Relaxed structures from a DFT study of atomic H adsorbed on Ir(111) precovered with 1.9 CH2CHCH2 per nm²

They can include metastable forms and reference structures, such as a clean host or a free molecule. Learned potentials proposed many of the starting structures, and made any amorphous part.

A slab (C6H11Ir96), relaxed in rev-vdW-DF2 with the first 64 atoms held:
113
Lattice="10.9144 0 0 -5.4572 9.4522 0 0 0 27.5" pbc="T T F"
Ir 1.364 0.788 6
Ir 4.093 0.788 6
Ir 6.822 0.788 6
Ir 9.55 0.788 6
Ir 0 3.151 6
Ir 2.729 3.151 6
Ir 5.457 3.151 6
Ir 8.186 3.151 6
Ir -1.364 5.514 6
Ir 1.364 5.514 6
Ir 4.093 5.514 6
Ir 6.822 5.514 6
Ir -2.729 7.877 6
Ir 0 7.877 6
Ir 2.729 7.877 6
Ir 5.457 7.877 6
Ir 0 0 8.228
Ir 2.729 0 8.228
Ir 5.457 0 8.228
Ir 8.186 0 8.228
Ir -1.364 2.363 8.228
Ir 1.364 2.363 8.228
Ir 4.093 2.363 8.228
Ir 6.822 2.363 8.228
Ir -2.729 4.726 8.228
Ir 0 4.726 8.228
Ir 2.729 4.726 8.228
Ir 5.457 4.726 8.228
Ir -4.093 7.089 8.228
Ir -1.364 7.089 8.228
Ir 1.364 7.089 8.228
Ir 4.093 7.089 8.228
Ir 0 1.575 10.456
Ir 2.729 1.575 10.456
Ir 5.457 1.575 10.456
Ir 8.186 1.575 10.456
Ir -1.364 3.938 10.456
Ir 1.364 3.938 10.456
Ir 4.093 3.938 10.456
Ir 6.822 3.938 10.456
Ir -2.729 6.301 10.456
Ir 0 6.301 10.456
Ir 2.729 6.301 10.456
Ir 5.457 6.301 10.456
Ir -4.093 8.665 10.456
Ir -1.364 8.665 10.456
Ir 1.364 8.665 10.456
Ir 4.093 8.665 10.456
Ir 1.364 0.788 12.684
Ir 4.093 0.788 12.684
Ir 6.822 0.788 12.684
Ir 9.55 0.788 12.684
Ir 0 3.151 12.684
Ir 2.729 3.151 12.684
Ir 5.457 3.151 12.684
Ir 8.186 3.151 12.684
Ir -1.364 5.514 12.684
Ir 1.364 5.514 12.684
Ir 4.093 5.514 12.684
Ir 6.822 5.514 12.684
Ir -2.729 7.877 12.684
Ir 0 7.877 12.684
Ir 2.729 7.877 12.684
Ir 5.457 7.877 12.684
Ir 0.018 0 14.901
Ir 2.724 0.005 14.924
Ir 5.461 0.005 14.882
Ir 8.193 0.013 14.909
Ir 4.08 2.349 14.924
Ir 1.374 2.358 14.906
Ir 6.831 2.37 14.924
Ir 9.549 2.352 14.911
Ir -0.003 4.715 14.902
Ir 2.739 4.72 14.895
Ir 5.482 4.71 14.927
Ir 8.177 4.717 14.901
Ir -4.086 7.097 14.908
Ir -1.361 7.083 14.888
Ir 1.375 7.088 14.891
Ir 4.098 7.089 14.899
Ir 5.453 1.542 17.052
Ir -0.012 1.593 17.057
Ir 1.377 3.93 17.087
Ir 4.098 3.944 17.063
Ir -1.338 3.955 17.054
Ir -2.712 6.309 17.058
Ir -0.013 6.318 17.101
Ir 2.77 6.317 17.1
Ir 5.458 6.317 17.069
Ir -1.314 8.636 17.062
Ir 1.373 8.668 17.066
Ir 4.098 8.654 17.069
Ir 8.194 1.545 17.18
Ir -4.081 8.639 17.168
Ir 2.751 1.58 17.268
Ir 6.82 3.951 17.268
H 1.354 5.534 18.129
C 1.774 0.974 19.287
C 8.024 1.895 19.276
C 7.789 3.346 19.289
C -3.908 8.975 19.267
C 3.048 1.601 19.414
C 6.509 3.96 19.41
H 0.888 1.603 19.453
H -2.247 3.982 19.463
H 3.899 0.978 19.704
H 7.183 1.307 19.668
H 8.97 1.603 19.749
H 5.661 3.329 19.692
H -3.061 8.393 19.653
H -4.856 8.673 19.73
H 3.082 2.63 19.781
H 6.451 4.986 19.781

A slab (C6H11Ir96), relaxed in rev-vdW-DF2 with the first 64 atoms held:
113
Lattice="10.9144 0 0 -5.4572 9.4522 0 0 0 27.5" pbc="T T F"
Ir 1.364 0.788 6
Ir 4.093 0.788 6
Ir 6.822 0.788 6
Ir 9.55 0.788 6
Ir 0 3.151 6
Ir 2.729 3.151 6
Ir 5.457 3.151 6
Ir 8.186 3.151 6
Ir -1.364 5.514 6
Ir 1.364 5.514 6
Ir 4.093 5.514 6
Ir 6.822 5.514 6
Ir -2.729 7.877 6
Ir 0 7.877 6
Ir 2.729 7.877 6
Ir 5.457 7.877 6
Ir 0 0 8.228
Ir 2.729 0 8.228
Ir 5.457 0 8.228
Ir 8.186 0 8.228
Ir -1.364 2.363 8.228
Ir 1.364 2.363 8.228
Ir 4.093 2.363 8.228
Ir 6.822 2.363 8.228
Ir -2.729 4.726 8.228
Ir 0 4.726 8.228
Ir 2.729 4.726 8.228
Ir 5.457 4.726 8.228
Ir -4.093 7.089 8.228
Ir -1.364 7.089 8.228
Ir 1.364 7.089 8.228
Ir 4.093 7.089 8.228
Ir 0 1.575 10.456
Ir 2.729 1.575 10.456
Ir 5.457 1.575 10.456
Ir 8.186 1.575 10.456
Ir -1.364 3.938 10.456
Ir 1.364 3.938 10.456
Ir 4.093 3.938 10.456
Ir 6.822 3.938 10.456
Ir -2.729 6.301 10.456
Ir 0 6.301 10.456
Ir 2.729 6.301 10.456
Ir 5.457 6.301 10.456
Ir -4.093 8.665 10.456
Ir -1.364 8.665 10.456
Ir 1.364 8.665 10.456
Ir 4.093 8.665 10.456
Ir 1.364 0.788 12.684
Ir 4.093 0.788 12.684
Ir 6.822 0.788 12.684
Ir 9.55 0.788 12.684
Ir 0 3.151 12.684
Ir 2.729 3.151 12.684
Ir 5.457 3.151 12.684
Ir 8.186 3.151 12.684
Ir -1.364 5.514 12.684
Ir 1.364 5.514 12.684
Ir 4.093 5.514 12.684
Ir 6.822 5.514 12.684
Ir -2.729 7.877 12.684
Ir 0 7.877 12.684
Ir 2.729 7.877 12.684
Ir 5.457 7.877 12.684
Ir 8.187 0.005 14.914
Ir -1.368 2.369 14.924
Ir 1.37 2.365 14.888
Ir 4.102 2.374 14.909
Ir 6.835 2.356 14.905
Ir -2.715 4.721 14.906
Ir -0.013 4.718 14.928
Ir 2.737 4.733 14.924
Ir 5.455 4.714 14.91
Ir -1.351 7.092 14.897
Ir 1.385 7.076 14.925
Ir 4.081 7.08 14.902
Ir 6.82 7.08 14.894
Ir -5.453 9.448 14.89
Ir 0.001 9.449 14.904
Ir -2.709 9.451 14.897
Ir 0.049 1.543 17.063
Ir 2.732 1.574 17.066
Ir 5.465 1.572 17.066
Ir 1.359 3.906 17.052
Ir 6.809 3.958 17.056
Ir -2.725 6.319 17.062
Ir -0.004 6.31 17.062
Ir 5.497 6.328 17.054
Ir -4.085 8.661 17.072
Ir 1.37 8.68 17.069
Ir 4.116 8.672 17.058
Ir 8.199 1.552 17.168
Ir 4.098 3.911 17.178
Ir -1.355 8.664 17.168
Ir -1.348 3.949 17.268
Ir 2.727 6.315 17.268
H -1.34 8.67 18.771
C 8.368 1.89 19.267
C 8.587 3.343 19.285
C 3.921 4.261 19.273
C 3.686 5.712 19.288
C -1.058 3.977 19.413
C 2.409 6.331 19.411
H 7.698 3.969 19.452
H 4.567 6.346 19.46
H 9.217 1.313 19.657
H 7.421 1.585 19.73
H -0.203 3.359 19.705
H 3.08 3.671 19.664
H 4.865 3.967 19.747
H 1.556 5.706 19.693
H -1.03 5.006 19.78
H 2.359 7.359 19.78

A slab (C6H11Ir96), relaxed in rev-vdW-DF2 with the first 64 atoms held:
113
Lattice="10.9144 0 0 -5.4572 9.4522 0 0 0 27.5" pbc="T T F"
Ir 1.364 0.788 6
Ir 4.093 0.788 6
Ir 6.822 0.788 6
Ir 9.55 0.788 6
Ir 0 3.151 6
Ir 2.729 3.151 6
Ir 5.457 3.151 6
Ir 8.186 3.151 6
Ir -1.364 5.514 6
Ir 1.364 5.514 6
Ir 4.093 5.514 6
Ir 6.822 5.514 6
Ir -2.729 7.877 6
Ir 0 7.877 6
Ir 2.729 7.877 6
Ir 5.457 7.877 6
Ir 0 0 8.228
Ir 2.729 0 8.228
Ir 5.457 0 8.228
Ir 8.186 0 8.228
Ir -1.364 2.363 8.228
Ir 1.364 2.363 8.228
Ir 4.093 2.363 8.228
Ir 6.822 2.363 8.228
Ir -2.729 4.726 8.228
Ir 0 4.726 8.228
Ir 2.729 4.726 8.228
Ir 5.457 4.726 8.228
Ir -4.093 7.089 8.228
Ir -1.364 7.089 8.228
Ir 1.364 7.089 8.228
Ir 4.093 7.089 8.228
Ir 0 1.575 10.456
Ir 2.729 1.575 10.456
Ir 5.457 1.575 10.456
Ir 8.186 1.575 10.456
Ir -1.364 3.938 10.456
Ir 1.364 3.938 10.456
Ir 4.093 3.938 10.456
Ir 6.822 3.938 10.456
Ir -2.729 6.301 10.456
Ir 0 6.301 10.456
Ir 2.729 6.301 10.456
Ir 5.457 6.301 10.456
Ir -4.093 8.665 10.456
Ir -1.364 8.665 10.456
Ir 1.364 8.665 10.456
Ir 4.093 8.665 10.456
Ir 1.364 0.788 12.684
Ir 4.093 0.788 12.684
Ir 6.822 0.788 12.684
Ir 9.55 0.788 12.684
Ir 0 3.151 12.684
Ir 2.729 3.151 12.684
Ir 5.457 3.151 12.684
Ir 8.186 3.151 12.684
Ir -1.364 5.514 12.684
Ir 1.364 5.514 12.684
Ir 4.093 5.514 12.684
Ir 6.822 5.514 12.684
Ir -2.729 7.877 12.684
Ir 0 7.877 12.684
Ir 2.729 7.877 12.684
Ir 5.457 7.877 12.684
Ir 2.732 0.009 14.916
Ir 10.913 0 14.899
Ir -1.352 2.386 14.928
Ir 1.375 2.356 14.902
Ir 4.091 2.366 14.923
Ir 6.83 2.363 14.889
Ir -2.716 4.72 14.902
Ir 0.004 4.721 14.928
Ir 2.743 4.724 14.901
Ir 5.438 4.714 14.93
Ir -4.081 7.082 14.901
Ir -1.352 7.077 14.898
Ir 1.361 7.075 14.91
Ir 4.096 7.091 14.895
Ir 0.005 9.445 14.891
Ir 2.745 9.444 14.902
Ir 1.386 3.934 17.044
Ir 5.509 1.54 17.059
Ir 0.016 1.555 17.061
Ir 8.183 1.567 17.07
Ir 6.836 3.915 17.058
Ir -2.758 6.314 17.057
Ir 2.746 6.311 17.059
Ir 5.471 6.311 17.067
Ir -4.08 8.656 17.073
Ir -1.346 8.661 17.062
Ir 1.367 8.662 17.073
Ir 2.747 1.545 17.173
Ir 0.027 6.308 17.167
Ir 4.106 8.658 17.165
Ir -1.358 3.915 17.269
Ir 4.12 3.943 17.275
H 4.125 8.655 18.768
C 2.938 1.886 19.269
C 3.175 3.337 19.295
C -1.328 5.079 19.288
C -0.198 6.019 19.268
C -1.212 3.664 19.414
C 4.453 3.955 19.414
H 2.297 3.97 19.483
H -2.322 5.519 19.452
H 3.783 1.297 19.651
H 1.993 1.586 19.741
H -0.243 3.249 19.706
H 5.306 3.325 19.686
H 0.73 5.607 19.685
H -0.435 6.993 19.714
H 8.843 3.101 19.785
H 4.505 4.981 19.785

A slab (C6H11Ir96), relaxed in rev-vdW-DF2 with the first 64 atoms held:
113
Lattice="10.9144 0 0 -5.4572 9.4522 0 0 0 27.5" pbc="T T F"
Ir 1.364 0.788 6
Ir 4.093 0.788 6
Ir 6.822 0.788 6
Ir 9.55 0.788 6
Ir 0 3.151 6
Ir 2.729 3.151 6
Ir 5.457 3.151 6
Ir 8.186 3.151 6
Ir -1.364 5.514 6
Ir 1.364 5.514 6
Ir 4.093 5.514 6
Ir 6.822 5.514 6
Ir -2.729 7.877 6
Ir 0 7.877 6
Ir 2.729 7.877 6
Ir 5.457 7.877 6
Ir 0 0 8.228
Ir 2.729 0 8.228
Ir 5.457 0 8.228
Ir 8.186 0 8.228
Ir -1.364 2.363 8.228
Ir 1.364 2.363 8.228
Ir 4.093 2.363 8.228
Ir 6.822 2.363 8.228
Ir -2.729 4.726 8.228
Ir 0 4.726 8.228
Ir 2.729 4.726 8.228
Ir 5.457 4.726 8.228
Ir -4.093 7.089 8.228
Ir -1.364 7.089 8.228
Ir 1.364 7.089 8.228
Ir 4.093 7.089 8.228
Ir 0 1.575 10.456
Ir 2.729 1.575 10.456
Ir 5.457 1.575 10.456
Ir 8.186 1.575 10.456
Ir -1.364 3.938 10.456
Ir 1.364 3.938 10.456
Ir 4.093 3.938 10.456
Ir 6.822 3.938 10.456
Ir -2.729 6.301 10.456
Ir 0 6.301 10.456
Ir 2.729 6.301 10.456
Ir 5.457 6.301 10.456
Ir -4.093 8.665 10.456
Ir -1.364 8.665 10.456
Ir 1.364 8.665 10.456
Ir 4.093 8.665 10.456
Ir 1.364 0.788 12.684
Ir 4.093 0.788 12.684
Ir 6.822 0.788 12.684
Ir 9.55 0.788 12.684
Ir 0 3.151 12.684
Ir 2.729 3.151 12.684
Ir 5.457 3.151 12.684
Ir 8.186 3.151 12.684
Ir -1.364 5.514 12.684
Ir 1.364 5.514 12.684
Ir 4.093 5.514 12.684
Ir 6.822 5.514 12.684
Ir -2.729 7.877 12.684
Ir 0 7.877 12.684
Ir 2.729 7.877 12.684
Ir 5.457 7.877 12.684
Ir 2.732 0.001 14.894
Ir 5.466 0.011 14.909
Ir 10.91 0.005 14.918
Ir 1.356 2.35 14.913
Ir -1.354 2.351 14.907
Ir 4.099 2.371 14.898
Ir 6.825 2.368 14.898
Ir 0.004 4.725 14.895
Ir 2.755 4.713 14.928
Ir 5.458 4.712 14.922
Ir 8.169 4.71 14.925
Ir -1.357 7.082 14.892
Ir 1.372 7.086 14.895
Ir 4.1 7.1 14.912
Ir 6.821 7.086 14.888
Ir 2.743 9.446 14.912
Ir 5.468 1.546 17.066
Ir 2.741 1.561 17.057
Ir 8.182 1.576 17.053
Ir -1.344 3.946 17.067
Ir 1.362 3.94 17.068
Ir -2.723 6.301 17.067
Ir 0.013 6.262 17.101
Ir 2.735 6.3 17.068
Ir 5.479 6.322 17.055
Ir -4.04 8.635 17.071
Ir -1.379 8.674 17.103
Ir 1.387 8.666 17.091
Ir 0.015 1.594 17.191
Ir 4.069 3.95 17.192
Ir 6.863 3.95 17.194
Ir 4.093 8.645 17.189
H -0.018 7.88 18.126
C 10.756 0.109 19.324
C -0.093 1.541 19.349
C 5.449 3.3 19.287
C 6.733 3.95 19.337
C 4.176 3.966 19.337
C 4.098 8.773 19.347
H 5.441 2.2 19.384
H -4.662 9.017 19.425
H 0.834 1.971 19.738
H -0.995 2.06 19.692
H 7.553 3.343 19.734
H 3.344 3.372 19.727
H 4.19 4.997 19.706
H 6.734 4.98 19.708
H 4.204 7.759 19.744
H 3.19 9.285 19.685

A slab (C6H11Ir96), relaxed in rev-vdW-DF2 with the first 64 atoms held:
113
Lattice="10.9144 0 0 -5.4572 9.4522 0 0 0 27.5" pbc="T T F"
Ir 1.364 0.788 6
Ir 4.093 0.788 6
Ir 6.822 0.788 6
Ir 9.55 0.788 6
Ir 0 3.151 6
Ir 2.729 3.151 6
Ir 5.457 3.151 6
Ir 8.186 3.151 6
Ir -1.364 5.514 6
Ir 1.364 5.514 6
Ir 4.093 5.514 6
Ir 6.822 5.514 6
Ir -2.729 7.877 6
Ir 0 7.877 6
Ir 2.729 7.877 6
Ir 5.457 7.877 6
Ir 0 0 8.228
Ir 2.729 0 8.228
Ir 5.457 0 8.228
Ir 8.186 0 8.228
Ir -1.364 2.363 8.228
Ir 1.364 2.363 8.228
Ir 4.093 2.363 8.228
Ir 6.822 2.363 8.228
Ir -2.729 4.726 8.228
Ir 0 4.726 8.228
Ir 2.729 4.726 8.228
Ir 5.457 4.726 8.228
Ir -4.093 7.089 8.228
Ir -1.364 7.089 8.228
Ir 1.364 7.089 8.228
Ir 4.093 7.089 8.228
Ir 0 1.575 10.456
Ir 2.729 1.575 10.456
Ir 5.457 1.575 10.456
Ir 8.186 1.575 10.456
Ir -1.364 3.938 10.456
Ir 1.364 3.938 10.456
Ir 4.093 3.938 10.456
Ir 6.822 3.938 10.456
Ir -2.729 6.301 10.456
Ir 0 6.301 10.456
Ir 2.729 6.301 10.456
Ir 5.457 6.301 10.456
Ir -4.093 8.665 10.456
Ir -1.364 8.665 10.456
Ir 1.364 8.665 10.456
Ir 4.093 8.665 10.456
Ir 1.364 0.788 12.684
Ir 4.093 0.788 12.684
Ir 6.822 0.788 12.684
Ir 9.55 0.788 12.684
Ir 0 3.151 12.684
Ir 2.729 3.151 12.684
Ir 5.457 3.151 12.684
Ir 8.186 3.151 12.684
Ir -1.364 5.514 12.684
Ir 1.364 5.514 12.684
Ir 4.093 5.514 12.684
Ir 6.822 5.514 12.684
Ir -2.729 7.877 12.684
Ir 0 7.877 12.684
Ir 2.729 7.877 12.684
Ir 5.457 7.877 12.684
Ir 2.741 0.006 14.899
Ir 5.461 0.009 14.901
Ir 8.19 0.007 14.882
Ir -1.362 2.378 14.913
Ir 1.377 2.361 14.911
Ir 4.097 2.354 14.931
Ir 6.807 2.351 14.921
Ir -2.716 4.726 14.924
Ir -0.011 4.714 14.901
Ir 2.731 4.721 14.893
Ir 5.469 4.718 14.89
Ir -4.067 7.074 14.931
Ir -1.369 7.089 14.91
Ir 1.362 7.079 14.901
Ir 4.105 7.086 14.896
Ir -5.449 9.45 14.895
Ir -1.349 8.644 17.048
Ir 0.012 1.56 17.073
Ir 8.212 1.554 17.062
Ir 1.369 3.937 17.066
Ir 4.098 3.947 17.079
Ir 6.808 3.927 17.054
Ir 0.043 6.315 17.054
Ir 2.711 6.321 17.1
Ir 5.478 6.313 17.091
Ir -4.1 8.678 17.063
Ir 1.402 8.654 17.065
Ir 4.1 8.681 17.073
Ir 2.715 1.585 17.177
Ir -1.358 3.909 17.172
Ir 5.489 1.565 17.278
Ir -2.725 6.312 17.28
H 4.068 5.554 18.142
C 4.478 1.025 19.288
C 3.107 1.554 19.272
C -1.522 4.24 19.271
C -1.738 5.693 19.286
C 5.662 1.809 19.42
C -3.006 6.33 19.424
H -0.843 6.312 19.448
H -0.878 9.394 19.451
H 2.374 0.883 19.738
H 3.024 2.577 19.663
H 5.551 2.859 19.708
H 8.544 3.663 19.663
H -0.576 3.934 19.736
H 7.05 5.719 19.717
H 6.568 1.323 19.788
H -3.038 7.358 19.795

A slab (C6H10Ir96), relaxed in rev-vdW-DF2 with the first 64 atoms held:
112
Lattice="10.9144 0 0 -5.4572 9.4522 0 0 0 27.5" pbc="T T F"
Ir 1.364 0.788 6
Ir 4.093 0.788 6
Ir 6.822 0.788 6
Ir 9.55 0.788 6
Ir 0 3.151 6
Ir 2.729 3.151 6
Ir 5.457 3.151 6
Ir 8.186 3.151 6
Ir -1.364 5.514 6
Ir 1.364 5.514 6
Ir 4.093 5.514 6
Ir 6.822 5.514 6
Ir -2.729 7.877 6
Ir 0 7.877 6
Ir 2.729 7.877 6
Ir 5.457 7.877 6
Ir 0 0 8.228
Ir 2.729 0 8.228
Ir 5.457 0 8.228
Ir 8.186 0 8.228
Ir -1.364 2.363 8.228
Ir 1.364 2.363 8.228
Ir 4.093 2.363 8.228
Ir 6.822 2.363 8.228
Ir -2.729 4.726 8.228
Ir 0 4.726 8.228
Ir 2.729 4.726 8.228
Ir 5.457 4.726 8.228
Ir -4.093 7.089 8.228
Ir -1.364 7.089 8.228
Ir 1.364 7.089 8.228
Ir 4.093 7.089 8.228
Ir 0 1.575 10.456
Ir 2.729 1.575 10.456
Ir 5.457 1.575 10.456
Ir 8.186 1.575 10.456
Ir -1.364 3.938 10.456
Ir 1.364 3.938 10.456
Ir 4.093 3.938 10.456
Ir 6.822 3.938 10.456
Ir -2.729 6.301 10.456
Ir 0 6.301 10.456
Ir 2.729 6.301 10.456
Ir 5.457 6.301 10.456
Ir -4.093 8.665 10.456
Ir -1.364 8.665 10.456
Ir 1.364 8.665 10.456
Ir 4.093 8.665 10.456
Ir 1.364 0.788 12.684
Ir 4.093 0.788 12.684
Ir 6.822 0.788 12.684
Ir 9.55 0.788 12.684
Ir 0 3.151 12.684
Ir 2.729 3.151 12.684
Ir 5.457 3.151 12.684
Ir 8.186 3.151 12.684
Ir -1.364 5.514 12.684
Ir 1.364 5.514 12.684
Ir 4.093 5.514 12.684
Ir 6.822 5.514 12.684
Ir -2.729 7.877 12.684
Ir 0 7.877 12.684
Ir 2.729 7.877 12.684
Ir 5.457 7.877 12.684
Ir 2.738 0.004 14.885
Ir 5.467 0.002 14.897
Ir 8.193 0.007 14.911
Ir -1.368 2.368 14.927
Ir 1.367 2.37 14.884
Ir 4.101 2.379 14.911
Ir 6.838 2.363 14.903
Ir -2.718 4.716 14.904
Ir -0.012 4.712 14.926
Ir 2.738 4.733 14.927
Ir 5.455 4.714 14.913
Ir -1.352 7.082 14.89
Ir 1.39 7.073 14.929
Ir 4.082 7.079 14.904
Ir 6.815 7.077 14.898
Ir 5.456 9.448 14.886
Ir 0.052 1.541 17.063
Ir 2.737 1.562 17.068
Ir 5.46 1.561 17.071
Ir 1.359 3.904 17.055
Ir 6.812 3.957 17.058
Ir -2.717 6.327 17.067
Ir -0.012 6.32 17.065
Ir 5.5 6.329 17.058
Ir -4.072 8.663 17.074
Ir -1.356 8.666 17.074
Ir 1.357 8.681 17.072
Ir 4.117 8.673 17.06
Ir 8.198 1.55 17.169
Ir 4.098 3.907 17.178
Ir -1.345 3.949 17.271
Ir 2.724 6.316 17.262
C 8.365 1.887 19.268
C 8.587 3.338 19.286
C 3.935 4.251 19.275
C 3.708 5.702 19.284
C -1.056 3.969 19.416
C 2.434 6.328 19.407
H 4.594 6.333 19.448
H 7.7 3.967 19.453
H 9.211 1.306 19.658
H 7.417 1.583 19.729
H -0.203 3.348 19.709
H 3.092 3.667 19.669
H 4.881 3.955 19.744
H 1.582 5.706 19.698
H -1.026 4.997 19.787
H 2.391 7.356 19.777
